Relaxed structures from a DFT study of a Ge dangling bond (backed by three Ge) near the interface of GeO2 on Ge(001)

They can include metastable forms and reference structures, such as a clean host or a free molecule. Learned potentials proposed many of the starting structures, and made any amorphous part.

A reaction's end (Ge124H7O63, charge +1), relaxed in HSE06:
194
Lattice="11.3532 0 0 0 11.3532 0 0.4811 -0.3806 28.5721" pbc="T T T"
O 4.978 4.891 0.118
O 5.847 0.504 0.623
O 3.141 2.857 0.826
O 8.567 8.25 0.8
H 11.138 5.48 1.024
Ge 1.911 7.383 1.248
Ge 7.22 1.371 1.342
Ge 9.736 9.502 1.307
Ge 1.916 1.725 1.438
Ge 4.263 4.057 1.5
Ge 10.164 4.409 1.52
Ge 7.449 7.113 1.622
Ge 3.697 9.205 1.658
Ge 2.925 5.659 2.74
Ge 0.151 8.415 2.655
Ge 8.618 11.222 2.67
Ge 0.149 2.81 2.763
Ge 5.905 2.82 2.815
Ge 5.756 8.408 2.805
Ge 3.001 11.314 2.771
Ge 8.724 5.624 3.031
Ge 10.074 1.297 4.096
Ge 4.503 1.321 4.192
Ge 1.535 4.235 4.2
Ge 4.365 6.97 4.246
Ge 1.508 9.873 4.155
Ge 7.186 9.904 4.17
Ge 7.247 4.192 4.31
Ge 10.196 7.069 4.277
Ge 3.01 2.775 5.546
Ge 0.113 -0.06 5.597
Ge 8.7 2.717 5.601
Ge 2.951 8.45 5.598
Ge 8.662 8.486 5.571
Ge 5.849 -0.069 5.668
Ge 0.186 5.614 5.693
Ge 5.807 5.598 5.686
Ge 1.572 1.365 6.973
Ge 10.09 4.163 7.034
Ge 7.262 7.059 7.01
Ge 4.394 9.854 7.024
Ge 10.059 9.876 7.042
Ge 7.284 1.34 7.063
Ge 4.389 4.157 7.06
Ge 1.594 7.03 7.083
Ge 2.973 -0.061 8.402
Ge 0.171 2.757 8.44
Ge 8.658 5.609 8.409
Ge 5.833 8.445 8.443
Ge 11.486 8.441 8.45
Ge 8.675 -0.07 8.497
Ge 5.839 2.753 8.454
Ge 3 5.596 8.491
Ge 4.389 1.333 9.844
Ge 7.256 4.205 9.839
Ge 1.58 9.864 9.831
Ge 10.122 1.346 9.885
Ge 1.571 4.164 9.893
Ge 4.445 7.016 9.883
Ge 10.063 7.006 9.86
Ge 7.235 9.855 9.894
Ge 8.697 2.816 11.241
Ge 0.189 -0.102 11.276
Ge 5.77 -0.087 11.275
Ge 3.009 2.744 11.302
Ge 5.84 5.574 11.295
Ge 11.485 5.591 11.276
Ge 8.655 8.418 11.298
Ge 3.011 8.464 11.254
Ge 7.198 1.418 12.566
Ge 1.585 7.03 12.63
Ge 1.62 1.279 12.714
Ge 4.415 4.176 12.736
Ge 10.096 4.183 12.739
Ge 7.229 6.993 12.722
Ge 10.124 9.832 12.681
Ge 4.376 9.86 12.761
Ge 8.621 -0.01 13.88
Ge 5.846 2.738 14.134
Ge 11.562 2.706 14.077
Ge 2.957 5.625 14.083
Ge 5.775 8.39 14.138
Ge 11.581 8.406 14.116
Ge 8.671 5.622 14.154
Ge 2.984 -0.096 14.265
Ge 7.311 9.883 15.3
Ge 10.056 1.27 15.366
Ge 1.619 4.134 15.488
Ge 10.179 6.982 15.547
Ge 4.518 1.278 15.64
Ge 7.253 4.179 15.554
Ge 4.272 7.041 15.61
Ge 1.552 9.794 15.714
Ge 9.168 8.963 16.551
Ge 10.886 10.786 16.713
Ge 8.935 2.896 16.784
Ge 6.022 -0.213 16.893
Ge 3.332 3.044 16.903
Ge 11.339 5.278 16.883
Ge 5.634 5.467 16.869
O 10.078 4.119 17.297
Ge 2.951 8.421 17.265
O 4.484 4.264 17.492
H 6.911 0.643 17.794
H 0.582 5.65 18.22
O 6.397 6.404 18.17
O 8.419 8.824 18.159
O 10.816 0.152 18.345
O 8.451 2.156 18.322
O 2.55 2.457 18.374
Ge 4.711 9.723 18.384
O 2.087 7.446 18.541
O 10.683 7.501 19.324
O 3.99 11.072 19.267
O 6.757 3.883 19.584
O 5.51 8.709 19.603
Ge 6.366 7.196 19.728
Ge 9.199 8.394 19.651
O 1.105 9.731 19.676
Ge 8.251 2.989 19.832
Ge 0.963 7.998 19.773
Ge 11.079 10.781 19.899
Ge 2.629 2.942 20.044
O 9.655 3.944 20.181
O 3.873 4.13 20.291
O 1.142 3.741 20.436
O 7.964 7.457 20.423
O 9.719 9.839 20.493
Ge 5.523 4.391 20.727
Ge 3.987 0.218 20.922
O 5.654 6.117 20.919
O 11.505 0.694 20.98
O 2.879 1.547 21.054
O 8.037 1.896 21.174
Ge 10.99 3.867 21.289
O 5.6 0.69 21.38
O 1.256 7.566 21.438
O 3.526 10.216 21.906
Ge 6.58 1.905 22.138
O 10.913 5.402 22.064
O 5.893 3.513 22.194
O 10.775 2.741 22.595
O 5.701 8.381 22.586
Ge 11.248 1.071 22.657
Ge 0.454 6.705 22.736
Ge 4.443 9.471 23.174
O 10.017 0.028 23.26
O 10.495 7.518 23.609
O 1.271 0.906 23.724
O 3.45 2.711 23.685
O 7.737 6.402 23.718
O 6.975 1.508 23.776
O 1.746 6.215 23.811
Ge 6.149 7.157 23.775
O 4.712 6.125 23.988
H 3.947 3.438 24.071
O 3.26 8.591 24.108
O 5.054 10.77 24.166
Ge 3.201 6.899 24.51
Ge 2.131 2.113 24.64
Ge 9.284 6.69 24.587
Ge 6.558 0.087 24.679
O 7.945 10.377 24.725
Ge 9.548 -0.251 24.919
O 1.063 3.448 24.976
O 10.08 5.211 25.1
O 6.089 8.226 25.172
O 10.586 9.85 25.533
H 9.542 0.992 25.782
O 2.846 1.327 26.033
Ge 11.25 4.247 25.97
O 8.799 7.633 26
O 3.028 6.655 26.239
O 6.329 0.628 26.331
Ge 7.163 8.008 26.506
O 1.791 10.003 26.655
O 10.367 2.977 26.795
O 11.734 7.681 26.924
Ge 11.524 9.407 26.899
Ge 2.692 0.035 27.166
O 0.831 5.066 27.215
O 6.468 6.579 27.226
Ge 1.683 6.594 27.365
O 6.911 9.392 27.547
Ge 5.962 10.878 27.609
O 8.09 4.293 27.672
O 4.215 10.661 27.696
H 4.324 8.457 27.81
H 4.688 7.805 27.916
Ge 9.359 3.208 28.213
Ge 6.954 5.398 28.411
O 10.777 9.908 28.4
O 1.782 0.631 28.534
O 8.633 1.641 28.562
